Relaxed structures: NbB2 on Ga2AsP(001)

The contact is strained to fit the semiconductor's face, in one or more orientations, and the learned potential PET-MAD chose the terminations. DFT then relaxed each cell, with the semiconductor's middle held.

A periodic cell with two interfaces (As24B72Ga46Nb45P26), relaxed in r2SCAN:
213
Lattice="3.9304 3.9307 0 -11.7912 7.8615 0 -2.2707 2.0217 41.802" pbc="T T T"
As 0 1.965 1.39
As -7.861 5.896 1.39
As -3.93 5.896 1.39
As 0 5.896 1.39
As -7.861 9.827 1.39
Ga -1.965 1.965 2.83
Ga -5.896 5.896 2.83
Ga -1.965 5.896 2.83
Ga -9.826 9.827 2.83
Ga -5.896 9.827 2.83
P -1.965 3.931 4.172
P 1.965 3.931 4.172
P -9.826 7.862 4.172
P -5.896 7.862 4.172
P -1.965 7.861 4.172
Ga -3.93 3.931 5.513
Ga 0 3.931 5.513
Ga -7.861 7.862 5.513
Ga -3.93 7.862 5.513
Ga -7.861 11.792 5.513
As 0.005 1.963 6.954
As -7.838 5.891 6.973
As -3.959 5.905 6.962
As -0.007 5.901 6.951
As -7.855 9.822 6.953
Ga -1.967 1.979 8.387
Ga -1.986 5.925 8.377
Ga -9.818 9.802 8.399
Ga -5.887 9.799 8.393
Ga -5.891 5.91 8.477
P 1.966 3.929 9.713
P -1.975 3.97 9.713
P -9.799 7.816 9.738
P -1.962 7.836 9.791
P -5.906 7.9 9.829
Ga -0.015 3.932 11.044
Ga -7.844 11.777 11.035
Ga -3.9 3.906 11.101
Ga -7.891 7.829 11.18
Ga -3.916 7.951 11.182
As -0.02 1.953 12.459
As -4.143 5.86 12.526
As 0.438 5.863 12.541
As -8.341 9.877 12.545
P -7.688 5.949 12.595
Nb -1.591 1.624 14.496
Nb -3.76 3.787 14.508
Nb -0.685 4.624 14.546
Nb -5.95 5.929 14.488
Nb -8.1 8.067 14.501
Nb -10.269 10.246 14.496
Nb -7.243 11.188 14.536
Nb -2.881 6.793 14.567
Nb -5.049 9.03 14.553
B -0.258 2.87 16.036
B -2.013 3.316 16.032
B -5.49 4.2 16.037
B 1.057 4.179 16.008
B -2.442 5.057 16.036
B 0.596 5.929 16.048
B -1.119 6.386 16.031
B -9.424 6.817 16.039
B -4.628 7.248 16.033
B -6.376 7.672 16.031
B -9.851 8.556 16.028
B -3.31 8.561 16.047
B -11.602 9.005 16.041
B -6.818 9.417 16.023
B -8.528 9.873 16.038
B -8.983 11.624 16.004
B -4.172 5.519 16.066
B -7.691 6.356 16.076
Nb -1.574 1.564 17.696
Nb -3.745 3.758 17.702
Nb -0.702 4.618 17.707
Nb -5.93 5.938 17.708
Nb -2.866 6.813 17.716
Nb -8.119 8.116 17.701
Nb -5.072 8.992 17.715
Nb -10.287 10.309 17.695
Nb -7.233 11.189 17.704
B -0.258 2.876 19.333
B -1.996 3.319 19.34
B -5.499 4.187 19.34
B 1.06 4.194 19.335
B -2.441 5.062 19.341
B -4.18 5.504 19.345
B 0.615 5.933 19.337
B -7.685 6.368 19.34
B -1.121 6.377 19.334
B -9.422 6.814 19.338
B -4.624 7.243 19.341
B -6.365 7.689 19.337
B -9.865 8.558 19.339
B -3.31 8.56 19.34
B -11.602 8.999 19.331
B -6.812 9.429 19.334
B -8.547 9.874 19.339
B -8.991 11.612 19.334
Nb -1.564 1.567 20.991
Nb -3.746 3.755 20.995
Nb -0.693 4.626 20.991
Nb -5.933 5.933 20.983
Nb -2.872 6.813 20.991
Nb -8.12 8.118 20.982
Nb -5.064 8.99 20.989
Nb -10.297 10.311 20.989
Nb -7.235 11.182 20.988
B -0.254 2.878 22.63
B -1.997 3.323 22.633
B -5.497 4.185 22.638
B 1.06 4.197 22.631
B -2.44 5.066 22.634
B -4.18 5.507 22.638
B 0.615 5.937 22.631
B -7.685 6.364 22.624
B -1.124 6.379 22.633
B -9.423 6.811 22.633
B -4.628 7.238 22.636
B -6.37 7.682 22.629
B -9.865 8.557 22.634
B -3.312 8.56 22.64
B -11.603 9.003 22.631
B -6.809 9.424 22.632
B -8.547 9.873 22.633
B -8.986 11.615 22.63
Nb -1.563 1.575 24.258
Nb -3.731 3.765 24.266
Nb -0.686 4.625 24.259
Nb -5.941 5.92 24.268
Nb -2.871 6.823 24.275
Nb -8.13 8.109 24.255
Nb -5.074 8.976 24.258
Nb -10.28 10.33 24.256
Nb -7.225 11.185 24.258
B -0.243 2.879 25.921
B -1.995 3.332 25.938
B -5.49 4.197 25.947
B 1.073 4.197 25.93
B -2.432 5.073 25.929
B -4.182 5.503 25.921
B 0.62 5.94 25.924
B -7.708 6.337 25.882
B -1.108 6.385 25.902
B -9.442 6.807 25.929
B -4.648 7.228 25.925
B -6.391 7.663 25.904
B -3.314 8.547 25.943
B -9.853 8.567 25.925
B -11.586 9.019 25.893
B -6.822 9.417 25.912
B -8.555 9.883 25.902
B -8.979 11.624 25.916
Nb -8.099 8.091 27.442
Nb -5.067 8.986 27.389
Nb -1.531 1.588 27.454
Nb -3.783 3.782 27.532
Nb -0.675 4.649 27.452
Nb -5.962 5.962 27.464
Nb -2.856 6.779 27.456
Nb -10.28 10.28 27.505
Nb -7.296 11.203 27.461
P -1.003 6.379 29.237
P -11.597 8.999 29.236
P -4.204 5.658 29.311
P -8.044 6.314 29.292
P -8.104 9.71 29.32
Ga -1.831 3.236 29.56
Ga 1 4.598 29.573
Ga -6.158 5.997 30.624
Ga -6.103 9.867 30.59
Ga -9.993 9.792 30.755
Ga -2.514 6.085 30.946
As -2.243 3.888 31.935
As -10.182 11.908 31.931
As -10.061 7.828 32.132
As -6.123 7.936 32.082
As -2.342 8.072 32.197
Ga -0.306 3.965 33.429
Ga -8.169 11.875 33.444
Ga -4.216 3.935 33.459
Ga -8.105 7.91 33.527
Ga -4.263 7.951 33.624
P -4.216 5.917 34.842
P -0.305 5.919 34.821
P -12.103 9.888 34.824
P -8.174 9.906 34.826
P -8.164 5.982 34.908
Ga -2.271 2.022 36.192
Ga -6.201 5.952 36.192
Ga -2.271 5.952 36.192
Ga -10.131 9.883 36.192
Ga -6.201 9.883 36.192
As -2.271 3.987 37.631
As -10.131 7.918 37.631
As -6.201 7.918 37.631
As -2.271 7.918 37.631
As -10.131 11.849 37.631
Ga -4.236 3.987 39.071
Ga -0.306 3.987 39.071
Ga -8.166 7.918 39.071
Ga -4.236 7.918 39.071
Ga -8.166 11.849 39.071
P -8.166 5.952 40.412
P -4.236 5.952 40.412
P -0.305 5.952 40.412
P -12.097 9.883 40.412
P -8.166 9.883 40.412
Ga -2.271 2.022 41.754
Ga -6.201 5.952 41.754
Ga -2.271 5.952 41.754
Ga -10.131 9.883 41.754
Ga -6.201 9.883 41.754
